Relaxed point defects in WK2O4 (C2/m)

Each is one defect in a periodic cell, named by the atoms that it adds and removes. Nearby atoms may have rearranged, and its site needn't be the most stable one. Unless it was free, the lattice is the bulk crystal's, which may come from another functional.

Ba in place of one K atom (BaK15O32W8, charge +1), relaxed in r2SCAN:
56
Lattice="3.28 6.087 -6.7785 3.28 -6.087 -6.7785 -9.0994 0 -6.8028" pbc="T T T"
W -1.053 0.002 -18.84
O -2.559 0.015 -17.886
O 0.441 0.013 -17.821
K -3.075 -0.005 -15.291
K 0.981 -0.004 -15.139
O -1.164 -1.613 -14.061
O -1.159 1.601 -14.075
O -4.284 -4.643 -13.103
O 1.849 -1.622 -13.053
O -4.336 -1.465 -13.111
O -4.342 1.45 -13.122
O 1.844 1.629 -13.068
O -4.287 4.628 -13.075
W -4.408 -0.003 -12.093
W 1.796 -3.085 -12.037
K -6.467 -3.048 -11.981
K -0.288 -0.003 -12.015
K -6.468 3.044 -11.984
W 1.796 3.081 -12.036
K -2.44 -2.943 -11.834
K 3.809 0.008 -11.845
K -2.441 2.933 -11.84
O 0.248 -3.202 -11.139
O -5.923 -0.004 -11.149
O 0.25 3.189 -11.135
O 3.217 -3.084 -10.962
O -2.95 0.005 -11.049
O 3.219 3.057 -10.964
O -5.755 -2.962 -9.369
O 0.437 -0.009 -9.432
O -5.757 2.969 -9.37
O -2.804 -2.994 -9.195
O 3.395 -0.005 -9.225
O -2.806 3.017 -9.199
K -0.146 -3.042 -8.49
K -6.363 -0.003 -8.544
K -2.173 -0.006 -8.526
K -0.15 3.036 -8.495
K 3.935 -3.049 -8.374
K 3.934 3.048 -8.375
W -4.341 -3.007 -8.285
W 1.851 -0.003 -8.328
W -4.341 3.006 -8.287
O 1.751 -4.638 -7.274
O 1.754 -1.454 -7.294
O 1.751 1.453 -7.301
O 1.747 4.636 -7.269
O -4.414 -1.565 -7.216
O -4.405 1.553 -7.233
O -1.405 -1.524 -6.26
O -1.411 1.528 -6.274
Ba -3.536 0.001 -5.195
K 0.597 0.005 -5.071
O -2.877 -0.003 -2.613
O 0.09 -0.009 -2.432
W -1.441 -0.003 -1.521

Ba in place of one K atom (BaK15O32W8, charge -1), loosely relaxed in r2SCAN:
56
Lattice="3.28 6.087 -6.7785 3.28 -6.087 -6.7785 -9.0994 0 -6.8028" pbc="T T T"
W -1.072 -0.034 -18.814
O -2.609 -0.019 -17.909
O 0.342 -0.079 -17.703
K -3.083 0.008 -15.303
K 0.997 0.109 -14.953
O -1.158 -1.592 -14.097
O -1.255 1.624 -14.063
O -4.228 -1.498 -13.083
O -4.356 1.405 -13.139
O -4.294 4.616 -13.084
O -4.216 -4.657 -13.044
O 1.838 -1.593 -13.005
O 1.665 1.462 -12.624
K -6.355 -3.06 -12.052
W -4.374 -0.028 -12.08
K -6.476 3.026 -12.073
W 1.836 -3.073 -12.018
K -0.319 0.029 -11.895
K 3.79 0.166 -11.884
W 1.777 3.119 -11.863
K -2.34 -2.987 -11.778
K -2.491 2.931 -11.843
O -0.022 3.387 -11.332
O 0.324 -3.208 -11.053
O -5.886 -0.053 -11.14
O 3.308 -3.095 -11
O -2.953 0.035 -10.99
O -5.694 -2.975 -9.436
O -5.77 2.923 -9.368
O 0.37 -0.198 -9.341
O 3.41 0.041 -9.269
O -2.832 2.918 -9.19
O -2.767 -3.053 -9.145
K 3.821 3.023 -8.724
K -0.128 3.082 -8.681
K -6.387 -0.013 -8.54
K 3.95 -3.091 -8.402
K -2.169 -0.036 -8.363
W 1.865 -0.006 -8.363
W -4.336 -3 -8.281
K -0.136 -3.026 -8.251
W -4.356 2.988 -8.272
O 1.855 -4.655 -7.303
O -4.457 -1.495 -7.318
O 1.928 -1.454 -7.325
O 1.721 1.434 -7.322
O 1.806 4.613 -7.32
O -4.443 1.583 -7.165
O -1.402 1.599 -6.32
O -1.464 -1.288 -5.9
Ba -3.536 -0.091 -5.081
K 0.634 -0.09 -5.081
O 0.287 -2.984 -4.611
O -3.001 0.094 -2.467
O 0.107 0.053 -2.476
W -1.434 -0.019 -1.561

Ba in place of one K atom (BaK15O32W8, charge -3), loosely relaxed in r2SCAN:
56
Lattice="3.28 6.087 -6.7785 3.28 -6.087 -6.7785 -9.0994 0 -6.8028" pbc="T T T"
W -1.103 0 -18.604
O -2.906 -0.001 -18.141
O 3.312 -0.007 -15.902
K -3.099 0 -15.527
K 0.784 0.001 -15.387
O -1.194 -1.611 -14.105
O -1.196 1.609 -14.107
O -4.306 -1.443 -13.133
O -4.308 1.44 -13.133
O 1.775 -1.64 -13.017
O 1.771 1.634 -13.01
O -4.324 -4.456 -12.652
O -4.321 4.452 -12.645
W -4.321 -0.001 -12.091
K -0.255 -0.003 -12.058
K 3.785 -0.002 -12.149
K -6.473 -3.198 -11.995
W 1.855 -3.099 -11.988
W 1.856 3.096 -11.985
K -6.474 3.198 -11.998
K -2.372 -3.054 -11.828
K -2.37 3.045 -11.829
O 0.278 -3.175 -11.119
O -5.778 -0.002 -11.06
O -2.818 0.002 -11.098
O 0.276 3.176 -11.121
O 3.337 -2.918 -11.002
O 3.342 2.913 -11.004
O 0.354 -0.003 -9.381
O -5.826 -2.789 -9.296
O 3.308 -0.001 -9.296
O -5.825 2.788 -9.297
O -2.796 -2.91 -9.217
O -2.8 2.911 -9.219
K -0.203 -3.134 -8.499
K -0.204 3.135 -8.499
K -2.214 -0.003 -8.449
K 3.96 -3.228 -8.319
W -4.346 -2.996 -8.314
W 1.813 -0.002 -8.322
W -4.346 2.995 -8.312
K 3.958 3.223 -8.321
K -6.322 -0.002 -8.218
O 1.782 -4.491 -7.705
O 1.783 4.487 -7.7
O 1.764 -1.443 -7.278
O 1.762 1.44 -7.277
O -4.287 -1.585 -7.208
O -4.294 1.588 -7.202
O -1.286 -1.557 -6.262
O -1.29 1.557 -6.271
Ba -3.375 -0.003 -4.936
K 0.667 -0.001 -4.851
O -5.837 0.004 -4.523
O 0.374 -0.004 -2.244
W -1.429 -0.003 -1.799

Ba in place of one K atom (BaK15O32W8, charge -2, atomic moments summing to 0.8 μB), loosely relaxed in r2SCAN:
56
Lattice="3.28 6.087 -6.7785 3.28 -6.087 -6.7785 -9.0994 0 -6.8028" pbc="T T T"
W -1.071 -0.001 -18.696
O -2.796 -0.001 -18.052
O 0.628 0.005 -17.925
O 3.314 -0.006 -15.871
K -3.132 -0.001 -15.433
K 0.841 0 -15.219
O -1.218 -1.603 -14.095
O -1.218 1.601 -14.095
O -4.3 -1.448 -13.12
O -4.301 1.444 -13.121
O 1.759 -1.629 -13.017
O 1.753 1.624 -13.015
O -4.279 -4.516 -12.821
O -4.276 4.512 -12.817
K -6.463 -3.175 -12.07
W -4.342 -0.001 -12.081
K 3.805 -0.002 -12.116
K -6.462 3.174 -12.07
W 1.842 -3.093 -11.995
K -0.27 -0.004 -12.012
W 1.842 3.089 -11.995
K -2.387 -3.023 -11.821
K -2.385 3.015 -11.821
O 0.267 -3.176 -11.12
O -5.819 -0.002 -11.084
O -2.865 0 -11.052
O 0.266 3.176 -11.121
O 3.341 -2.917 -11.034
O 3.342 2.911 -11.035
O 0.365 -0.002 -9.383
O -5.77 -2.837 -9.34
O 3.327 0 -9.294
O -5.771 2.837 -9.34
O -2.818 -2.983 -9.205
O -2.819 2.981 -9.206
K -0.187 -3.131 -8.494
K -0.187 3.132 -8.494
K 3.954 -3.203 -8.387
K -2.189 -0.001 -8.417
K 3.954 3.201 -8.388
W -4.345 -2.989 -8.276
K -6.302 0 -8.342
W 1.824 -0.001 -8.326
W -4.345 2.987 -8.277
O 1.798 -4.498 -7.666
O 1.8 4.496 -7.663
O 1.771 -1.443 -7.284
O 1.77 1.441 -7.284
O -4.32 -1.583 -7.17
O -4.323 1.582 -7.17
O -1.32 -1.561 -6.27
O -1.323 1.559 -6.274
Ba -3.386 -0.002 -4.888
K 0.635 0 -4.873
O 0.368 -0.002 -2.25
W -1.422 -0.001 -1.776

Ba in place of one K atom (BaK15O32W8, atomic moments summing to 0.8 μB), relaxed in r2SCAN:
56
Lattice="3.28 6.087 -6.7785 3.28 -6.087 -6.7785 -9.0994 0 -6.8028" pbc="T T T"
W -1.059 -0.036 -18.835
O -2.578 -0.033 -17.901
O 0.399 -0.071 -17.775
K -3.073 0.006 -15.3
K 0.992 0.066 -15.048
O -1.147 -1.596 -14.103
O -1.219 1.621 -14.054
O -4.251 -4.66 -13.069
O -4.261 -1.48 -13.104
O -4.358 1.429 -13.133
O -4.297 4.614 -13.107
O 1.833 -1.609 -13.014
O 1.723 1.511 -12.809
W -4.383 -0.017 -12.09
W 1.819 -3.08 -12.01
K -6.402 -3.045 -12.004
K -0.298 0.005 -11.964
K -6.483 3.036 -12.018
W 1.802 3.093 -11.928
K -2.382 -2.981 -11.804
K 3.788 0.101 -11.843
K -2.452 2.936 -11.836
O 0.098 3.376 -11.232
O 0.296 -3.217 -11.068
O -5.897 -0.049 -11.148
O 3.272 -3.081 -10.968
O -2.944 0.027 -11.022
O -5.725 -2.977 -9.403
O 0.413 -0.115 -9.388
O -5.761 2.923 -9.368
O -2.783 -3.049 -9.165
O 3.399 0.067 -9.237
O -2.816 2.914 -9.185
K -0.151 3.072 -8.578
K -6.378 -0.007 -8.548
K 3.887 3.028 -8.517
K 3.951 -3.071 -8.371
K -2.168 -0.009 -8.444
W -4.34 -3.006 -8.282
K -0.159 -3.002 -8.342
W 1.859 0.002 -8.332
W -4.348 2.984 -8.276
O -4.434 -1.521 -7.283
O 1.865 -1.446 -7.296
O 1.709 1.455 -7.31
O 1.759 4.633 -7.281
O 1.795 -4.635 -7.25
O -4.44 1.577 -7.169
O -1.398 1.569 -6.286
O -1.426 -1.398 -6.079
Ba -3.506 -0.072 -5.147
K 0.613 -0.062 -5.074
O 0.19 -2.99 -4.401
O 0.067 0.02 -2.453
O -2.93 0.057 -2.535
W -1.448 0.01 -1.512
